Relaxed surfaces of Ge6In2As2Ba (R-3m)

Miller indices refer to the conventional cell with roughly a = 4.1 Å, c = 57.8 Å. A slab's termination, or an adsorbate's site, needn't be the most stable one. Unless it was free, the lattice is the bulk crystal's, which may come from another functional.

A (10-17) slab (8 As, 4 Ba, 24 Ge and 8 In atoms), relaxed in r2SCAN:
44
Lattice="4.1451 0 0 -2.0726 21.0538 0 0 0 27.3729" pbc="T T F"
Ge 2.073 2.003 7.853
As 2.073 7.156 8.147
In 0 5.512 8.237
Ba 0 9.693 8.293
As 2.073 12.109 8.718
Ge 0 2.977 8.913
Ge 2.073 19.698 8.912
Ge 0 16.184 9.215
Ge 0 20.983 9.259
In 0 13.554 9.469
Ge 2.073 17.396 9.755
In 2.073 7.159 10.924
Ge 0 3.514 11.348
As 0 8.751 11.516
Ge 2.073 0.096 11.782
Ba 2.073 11.253 11.893
Ge 2.073 4.733 12.023
As 0 13.745 12.295
Ge 2.073 17.714 12.252
Ge 0 1.312 12.455
Ge 0 18.937 12.874
In 2.073 15.22 13.122
In 0 8.69 14.251
Ge 2.073 4.973 14.499
Ge 0 1.545 14.918
Ge 0 6.197 15.121
As 2.073 10.165 15.078
Ge 0 19.177 15.35
Ba 0 12.658 15.48
Ge 2.073 2.761 15.591
As 2.073 15.159 15.857
Ge 2.073 20.396 16.025
In 0 16.752 16.449
Ge 0 6.514 17.618
In 2.073 10.356 17.904
Ge 2.073 2.928 18.114
Ge 2.073 7.726 18.157
Ge 0 4.212 18.461
Ge 2.073 20.933 18.46
As 0 11.801 18.655
Ba 2.073 14.217 19.079
In 2.073 18.398 19.136
As 0 16.754 19.226
Ge 2.073 0.853 19.52

A (10-17) slab (8 As, 4 Ba, 24 Ge and 8 In atoms), relaxed in r2SCAN:
44
Lattice="4.1451 0 0 -2.0726 21.0538 0 0 0 27.3729" pbc="T T F"
Ge 2.072 1.827 7.956
As 2.072 7.04 8.198
In 0 5.398 8.275
Ba 0 9.619 8.338
Ge -0.001 16.063 8.58
As 2.072 11.991 8.766
Ge 0 2.862 8.966
Ge 2.073 19.431 9.285
In -0.001 13.524 9.421
Ge 0 20.798 9.399
Ge 2.071 17.022 9.565
In 2.072 7.144 10.964
Ge 0 3.511 11.385
As 0 8.693 11.616
Ge 2.072 0.099 11.854
Ba 2.072 11.231 11.919
Ge 2.073 17.772 12.046
Ge 2.072 4.737 12.056
As 0 13.746 12.25
Ge 0 1.31 12.471
Ge 0 18.908 12.853
In 2.072 15.254 12.994
In 0 8.656 14.378
Ge 2.072 5.002 14.52
Ge 0 1.546 14.902
As 2.073 10.165 15.123
Ge 0 6.138 15.327
Ge 0 19.173 15.317
Ge 2.073 2.758 15.519
Ba 0 12.679 15.454
As 2.073 15.217 15.757
Ge 2.073 20.399 15.988
In 0 16.766 16.409
Ge 0.001 6.888 17.808
Ge 2.072 3.112 17.974
In 2.073 10.386 17.952
Ge 0 4.479 18.087
Ge -2.072 21.048 18.406
As 0.001 11.92 18.607
Ge 2.074 7.847 18.793
Ba 2.073 14.291 19.035
In 2.073 18.512 19.098
As 0 16.87 19.175
Ge 2.073 1.029 19.417

A (10-11) slab (12 As, 6 Ba, 36 Ge and 12 In atoms), relaxed in r2SCAN:
66
Lattice="8.2903 0 0 2.0726 19.3529 0 0 0 27.3237" pbc="T T F"
Ge 5.647 16.072 7.936
In 6.126 13.467 8.299
In 2.175 13.259 8.438
As 8.259 11.908 8.643
As 4.219 11.642 8.691
Ge 3.256 15.677 8.75
Ge 5.513 3.216 9.73
Ba 2.079 9.354 9.721
Ge 2.844 3.214 9.813
Ba 6.265 9.338 9.752
Ge 6.103 0.931 10.241
Ge 2.25 0.922 10.256
Ge 6.243 16.375 10.396
Ge 2.027 16.706 10.534
Ge 6.249 18.823 10.796
Ge 2.102 19.197 10.79
As 4.16 7.297 10.971
As 8.316 7.287 10.985
In 4.172 12.701 11.28
In 8.338 12.793 11.279
Ge 4.189 15.412 11.407
Ge 8.315 15.468 11.483
Ge 6.229 3.441 12.204
In 2.091 6.164 12.204
In 6.235 6.155 12.183
Ge 2.164 3.459 12.283
As 2.085 11.504 12.384
As 6.264 11.561 12.408
Ge 4.143 0.132 13.198
Ge 8.273 0.149 13.238
Ge 4.236 2.615 13.418
Ge 8.321 2.608 13.353
Ba 4.157 9.307 13.627
Ba 8.3 9.319 13.632
Ge 4.016 16.015 13.814
Ge 8.256 16.021 13.931
Ge 4.12 18.499 14.158
Ge 8.27 18.472 14.17
As 6.233 7.11 14.848
As 2.052 7.103 14.865
Ge 6.112 15.099 14.901
Ge 2.045 15.077 14.99
In 2.052 12.407 15.063
In 6.174 12.426 15.094
Ge 8.326 3.204 15.791
Ge 4.163 3.268 15.815
In 8.277 5.865 15.995
In 4.142 5.952 15.989
As 4.118 11.279 16.295
As 8.255 11.327 16.291
Ge 8.147 18.876 16.6
Ge 4.21 19.188 16.564
Ge 6.315 1.994 16.726
Ge 2.134 2.299 16.85
Ge 5.202 16.336 16.836
Ge 2.14 17.972 17.064
Ge 2.795 15.668 17.352
Ba 6.215 9.217 17.526
Ba 2.017 9.274 17.529
Ge 6.112 18.262 18.049
Ge 5.07 2.972 18.528
As 8.33 6.734 18.64
As 4.071 6.997 18.589
In 6.121 5.392 18.851
In 2.17 5.156 18.974
Ge 2.685 2.549 19.326

A (1 0 -1 10) slab (8 As, 4 Ba, 24 Ge and 8 In atoms), relaxed in r2SCAN with the first 17 atoms held:
44
Lattice="4.1451 0 0 0 22.7219 0 0 0 27.9231" pbc="T T F"
In 2.073 14.815 11.842
As 0 21.464 11.946
Ba 2.073 18.959 12.09
As 0 16.454 12.234
In 2.073 0.381 12.338
Ge 0 11.284 12.621
Ge 2.073 12.577 13.228
Ge 2.073 7.898 13.311
Ge 0 9.188 13.92
Ge 0 4.509 14.003
Ge 2.073 5.802 14.61
In 0 16.706 14.893
As 2.073 0.632 14.997
Ba 0 20.849 15.141
As 2.073 18.345 15.286
In 0 2.271 15.39
Ge 2.073 13.175 15.673
Ge 0 0.537 7.815
Ba 0 16.97 8.763
As 2.073 19.325 8.819
Ge 2.073 1.299 8.926
As 2.073 14.458 9.084
In 0 20.94 9.218
Ge 2.073 9.419 9.302
In 0 12.871 9.303
Ge 0 10.458 10.267
Ge 0 6.111 10.735
Ge 2.073 7.437 10.821
Ge 2.073 2.647 10.947
Ge 0 3.852 11.581
Ge 0 14.457 16.201
Ge 0 9.649 16.358
Ge 2.073 10.938 16.816
Ge 2.073 6.666 16.967
In 2.073 4.245 17.914
Ge 0 7.72 17.911
In 2.073 18.948 17.962
As 0 2.647 18.152
Ba 2.073 0.172 18.432
As 0 20.48 18.492
Ge 0 15.03 18.653
Ge 2.073 16.395 18.755
Ge 2.073 12.178 18.881
Ge 0 12.939 20.055
